Relaxed point defects in Ag2SnTe2S (Cmc21)

Each is one defect in a periodic cell, named by the atoms that it adds and removes. Nearby atoms may have rearranged, and its site needn't be the most stable one. Unless it was free, the lattice is the bulk crystal's, which may come from another functional.

One interstitial Ag atom (Ag17S8Sn8Te16, charge -1), loosely relaxed in r2SCAN+rVV10:
49
Lattice="0 -7.5021 7.0838 0 -7.5021 -7.0838 13.3506 0 0" pbc="T T T"
Ag 4.451 -7.779 -4.852
Sn 7.033 -8.476 -3.89
Sn 13.305 -4.95 -3.58
Ag 2.179 -8.917 -3.477
Ag 4.835 -5.21 -3.464
Ag 11.302 -9.042 -3.42
Ag 8.596 -5.111 -3.301
Te 11.093 -6.301 -2.761
Te 2.221 -6.182 -2.714
S 0.104 -10.134 -2.628
Te 4.717 -9.752 -2.584
Te 8.903 -9.886 -2.37
S 6.715 -6.419 -2.328
S 6.689 -1.27 -0.352
Sn 6.729 -13.843 -0.282
Ag 8.915 -2.542 -0.332
Ag 1.853 -13.565 -0.108
Sn 13.342 -10.053 -0.072
Ag 4.397 -2.308 -0.08
Ag 11.344 -6.231 -0.014
Sn 13.228 -2.7 0.002
Ag 11.302 -13.699 0.066
Ag 2.06 -6.28 0.051
Sn 6.665 -6.333 0.149
Ag 4.85 -9.982 0.186
Ag 8.428 -9.984 0.343
Te 4.456 -12.743 0.82
Te 2.286 -8.927 0.798
Te 11.09 -8.85 0.834
Te 8.959 -5.014 0.834
Te 4.396 -4.949 0.794
Te 2.041 -1.219 0.8
Te 11.053 -1.338 0.915
Te 8.841 -12.681 0.969
S 13.286 -12.351 0.954
S 0.011 -4.991 0.97
S 6.589 -8.517 1.286
Ag 1.819 -8.8 3.51
Ag 11.608 -8.612 3.515
Sn 0.011 -4.955 3.536
Ag 4.633 -4.77 3.508
Ag 8.636 -4.802 3.524
Te 9.062 -9.901 3.971
Sn 6.612 -8.657 3.987
Te 4.262 -10.065 4.161
Te 2.292 -6.197 4.293
S 6.632 -6.157 4.312
Te 11.067 -6.093 4.417
S 13.3 -10.169 4.541

One interstitial Ag atom (Ag17S8Sn8Te16, atomic moments summing to 0.6 μB), loosely relaxed in r2SCAN+rVV10:
49
Lattice="0 -7.5021 7.0838 0 -7.5021 -7.0838 13.3506 0 0" pbc="T T T"
Ag 11.416 -8.811 -3.558
Sn 6.673 -8.714 -3.564
Ag 8.679 -5.064 -3.641
Ag 4.693 -4.978 -3.599
Sn 0.002 -4.924 -3.57
Ag 1.929 -8.807 -3.541
Te 2.261 -6.178 -2.758
Te 4.396 -9.926 -2.694
Te 8.954 -9.932 -2.714
S 6.672 -6.368 -2.726
Te 11.107 -6.19 -2.736
S 13.345 -10.143 -2.6
Sn 6.695 -13.974 -0.127
Ag 11.692 -13.858 -0.089
Ag 1.7 -13.819 -0.132
Sn 6.687 -6.321 -0.134
Ag 4.764 -10.073 0.03
Sn 0.009 -10.047 -0.046
Ag 8.567 -10.043 0
Ag 1.951 -6.21 -0.037
Ag 11.408 -6.239 -0.009
Sn 0.009 -2.611 -0.035
Ag 4.713 -2.474 0.023
Ag 8.61 -2.487 -0.046
Te 4.337 -12.746 0.732
Te 9.056 -12.712 0.683
Te 11.068 -8.864 0.784
Te 2.293 -8.83 0.771
Te 4.408 -5.09 0.802
Te 8.966 -5.074 0.788
Te 11.091 -1.379 0.805
Te 2.252 -1.328 0.817
S 0.003 -4.911 0.941
S 0.016 -12.333 0.978
S 6.667 -8.626 0.973
S 6.684 -1.213 0.992
Ag 6.702 -11.384 1.818
Ag 1.887 -8.812 3.481
Ag 11.424 -8.784 3.5
Sn 6.662 -8.681 3.503
Ag 4.743 -5.01 3.511
Ag 8.62 -5.022 3.494
Sn 0.005 -4.94 3.49
Te 8.955 -9.949 4.331
Te 2.273 -6.195 4.3
Te 11.092 -6.175 4.339
Te 4.37 -9.897 4.393
S 6.682 -6.367 4.391
S 13.333 -10.13 4.485
